Relaxed crystal structures

Ca3Sb4O12F2 (R-3m), relaxed in r2SCAN:
{"group": "R-3m", "cell": {"a": 7.337, "c": 17.707}, "sites": [["Ca", "9d", 0.5, 0, 0.5], ["Sb", "9e", 0.5, 0, 0], ["Sb", "3b", 0, 0, 0.5], ["O", "18h", 0.7945, 0.2055, 0.0274], ["O", "18h", 0.8669, 0.1331, 0.5571], ["F", "6c", 0, 0, 0.1353]]}

Cd3Sb4O12F2 (R-3m), relaxed in r2SCAN:
{"group": "R-3m", "cell": {"a": 7.311, "c": 17.612}, "sites": [["Cd", "9d", 0.5, 0, 0.5], ["Sb", "9e", 0.5, 0, 0], ["Sb", "3b", 0, 0, 0.5], ["O", "18h", 0.7954, 0.2046, 0.0281], ["O", "18h", 0.8668, 0.1332, 0.557], ["F", "6c", 0, 0, 0.1339]]}

Ca3Sb4O13 (R3m), relaxed in r2SCAN:
{"group": "R3m", "cell": {"a": 7.344, "c": 17.689}, "sites": [["Ca", "9b", 0.8449, 0.1551, 0.166], ["Sb", "9b", 0.4999, 0.5001, 0.0039], ["Sb", "3a", 0, 0, 0.5045], ["O", "9b", 0.7936, 0.2064, 0.0311], ["O", "9b", 0.2043, 0.7957, 0.977], ["O", "9b", 0.8675, 0.1325, 0.5616], ["O", "9b", 0.1345, 0.8655, 0.4477], ["O", "3a", 0, 0, 0.1375]]}

Pb3Sb4O13 (R3m), relaxed in r2SCAN:
{"group": "R3m", "cell": {"a": 7.397, "c": 18.226}, "sites": [["Pb", "9b", 0.8328, 0.1672, 0.166], ["Sb", "9b", 0.5002, 0.4998, -0.0037], ["Sb", "3a", 0, 0, 0.4953], ["O", "9b", 0.7947, 0.2053, 0.02], ["O", "9b", 0.2061, 0.7939, 0.9712], ["O", "9b", 0.8709, 0.1291, 0.5554], ["O", "9b", 0.128, 0.872, 0.4354], ["O", "3a", 0, 0, 0.1406]]}

Lu3Mg2Sb3O14 (R-3m), relaxed in r2SCAN:
{"group": "R-3m", "cell": {"a": 7.261, "c": 17.117}, "sites": [["Lu", "9d", 0.5, 0, 0.5], ["Sb", "9e", 0.5, 0, 0], ["Mg", "3b", 0, 0, 0.5], ["Mg", "3a", 0, 0, 0], ["O", "18h", 0.8038, 0.1962, 0.0233], ["O", "18h", 0.853, 0.147, 0.5547], ["O", "6c", 0, 0, 0.1184]]}

La3Mg2Sb3O14 (Cm), relaxed in r2SCAN:
{"group": "Cm", "cell": {"a": 13.05, "b": 7.511, "c": 7.325, "beta": 126.41}, "sites": [["La", "2a", 0, 0, 0.5], ["La", "4b", 0.2569, 0.2516, 0.5248], ["Sb", "2a", 0.5012, 0, 0.0185], ["Sb", "4b", 0.2495, 0.25, 0.014], ["Mg", "2a", 0.5017, 0, 0.5155], ["Mg", "2a", 0.0398, 0, 0.0177], ["O", "2a", 0.8121, 0, 0.082], ["O", "2a", 0.1779, 0, 0.9567], ["O", "4b", 0.1181, 0.2942, 0.0733], ["O", "4b", 0.8756, 0.3089, 0.9519], ["O", "2a", 0.4207, 0, 0.6949], ["O", "2a", 0.5886, 0, 0.3436], ["O", "4b", 0.6302, 0.2144, 0.6892], ["O", "4b", 0.3708, 0.2116, 0.3383], ["O", "2a", 0.119, 0, 0.3492], ["O", "2a", 0.8981, 0, 0.6853]]}
